Relaxed structures: YScPd

Films of YScPd with (001) faces were cut to different thicknesses. Each has the bulk's composition, and bare surfaces. Indices refer to the conventional cell of the ordered crystal (Pnma). The in-plane lattice was held at the bulk's, and all atoms relaxed.

The (001) surface of YScPd (Pnma), 4.2 Å film, relaxed in r2SCAN:
6
Lattice="6.949 0 0 0 4.6934 0 0 0 15.9599" pbc="T T F"
Y 6.33 1.173 6.737
Sc 2.889 3.52 6.894
Pd 1.8 1.173 7.931
Pd 5.149 3.52 8.028
Sc 4.06 1.173 9.066
Y 0.619 3.52 9.223

The (001) surface of YScPd (Pnma), 4.2 Å film, relaxed in PBEsol:
6
Lattice="6.8727 0 0 0 4.6218 0 0 0 15.9599" pbc="T T F"
Y 6.238 1.155 6.744
Sc 2.851 3.466 6.88
Pd 1.779 1.155 7.922
Pd 5.093 3.466 8.038
Sc 4.022 1.155 9.08
Y 0.635 3.466 9.216

The (001) surface of YScPd (Pnma), 8.3 Å film, relaxed in r2SCAN:
12
Lattice="6.949 0 0 0 4.6934 0 0 0 20.1199" pbc="T T F"
Y 6.813 1.173 6.519
Sc 2.608 3.52 7.298
Pd 5.203 3.52 7.399
Pd 1.773 1.173 8.622
Sc 4.456 1.173 8.736
Y 6.944 3.52 9.408
Y 3.469 3.52 10.712
Sc 0.981 1.173 11.383
Pd 5.247 1.173 11.498
Pd 1.728 3.52 12.721
Sc 6.083 3.52 12.822
Y 3.338 1.173 13.601

The (001) surface of YScPd (Pnma), 8.3 Å film, relaxed in PBEsol:
12
Lattice="6.8727 0 0 0 4.6218 0 0 0 20.1199" pbc="T T F"
Y 6.757 1.155 6.553
Sc 2.552 3.466 7.32
Pd 5.155 3.466 7.407
Pd 1.747 1.155 8.659
Sc 4.42 1.155 8.722
Y 6.86 3.466 9.44
Y 3.424 3.466 10.68
Sc 0.983 1.155 11.398
Pd 5.184 1.155 11.461
Pd 1.719 3.466 12.712
Sc 5.989 3.466 12.8
Y 3.32 1.155 13.567

The (001) surface of YScPd (Pnma), 12.5 Å film, relaxed in r2SCAN:
18
Lattice="6.949 0 0 0 4.6934 0 0 0 24.2798" pbc="T T F"
Y 6.628 1.173 6.496
Sc 2.422 3.52 7.284
Pd 5.036 3.52 7.388
Pd 1.59 1.173 8.61
Sc 4.242 1.173 8.694
Y 6.776 3.52 9.421
Y 3.297 3.52 10.692
Pd 5.254 1.173 11.317
Sc 0.977 1.173 11.482
Sc 5.972 3.52 12.798
Pd 1.695 3.52 12.963
Y 3.652 1.173 13.587
Y 0.173 1.173 14.858
Sc 2.708 3.52 15.586
Pd 5.359 3.52 15.67
Pd 1.913 1.173 16.892
Sc 4.527 1.173 16.996
Y 0.321 3.52 17.783

The (001) surface of YScPd (Pnma), 12.5 Å film, relaxed in PBEsol:
18
Lattice="6.8727 0 0 0 4.6218 0 0 0 24.2798" pbc="T T F"
Y 6.632 1.155 6.549
Sc 2.424 3.466 7.325
Pd 5.04 3.466 7.407
Pd 1.62 1.155 8.668
Sc 4.273 1.155 8.701
Y 6.742 3.466 9.457
Y 3.284 3.466 10.678
Pd 5.195 1.155 11.337
Sc 0.981 1.155 11.5
Sc 5.892 3.466 12.779
Pd 1.678 3.466 12.943
Y 3.588 1.155 13.602
Y 0.131 1.155 14.823
Sc 2.6 3.466 15.578
Pd 5.252 3.466 15.612
Pd 1.833 1.155 16.873
Sc 4.448 1.155 16.955
Y 0.241 3.466 17.731

The (001) surface of YScPd (Pnma), 16.6 Å film, relaxed in r2SCAN:
24
Lattice="6.949 0 0 0 4.6934 0 0 0 28.4397" pbc="T T F"
Y 6.735 1.173 6.466
Sc 2.532 3.52 7.246
Pd 5.142 3.52 7.358
Pd 1.697 1.173 8.574
Sc 4.351 1.173 8.666
Y 6.885 3.52 9.385
Y 3.39 3.52 10.665
Pd 5.321 1.173 11.314
Sc 1.061 1.173 11.457
Sc 6.07 3.52 12.75
Pd 1.763 3.52 12.953
Y 3.697 1.173 13.604
Y 0.222 1.173 14.836
Pd 5.237 3.52 15.487
Sc 2.595 3.52 15.689
Sc 4.536 1.173 16.983
Pd 1.847 1.173 17.125
Y 6.865 3.52 17.775
Y 3.411 3.52 19.055
Sc 0.876 1.173 19.774
Pd 5.171 1.173 19.865
Pd 1.667 3.52 21.082
Sc 6.007 3.52 21.193
Y 3.26 1.173 21.974

The (001) surface of YScPd (Pnma), 16.6 Å film, relaxed in PBEsol:
24
Lattice="6.8727 0 0 0 4.6218 0 0 0 28.4397" pbc="T T F"
Y 6.695 1.155 6.541
Sc 2.493 3.466 7.313
Pd 5.106 3.466 7.404
Pd 1.687 1.155 8.655
Sc 4.339 1.155 8.697
Y 6.813 3.466 9.447
Y 3.35 3.466 10.674
Pd 5.247 1.155 11.341
Sc 1.047 1.155 11.498
Sc 5.968 3.466 12.759
Pd 1.732 3.466 12.96
Y 3.632 1.155 13.623
Y 0.196 1.155 14.817
Pd 5.168 3.466 15.48
Sc 2.532 3.466 15.681
Sc 4.483 1.155 16.941
Pd 1.81 1.155 17.099
Y 6.786 3.466 17.766
Y 3.376 3.466 18.993
Sc 0.902 1.155 19.743
Pd 5.124 1.155 19.784
Pd 1.67 3.466 21.036
Sc 5.929 3.466 21.127
Y 3.259 1.155 21.899
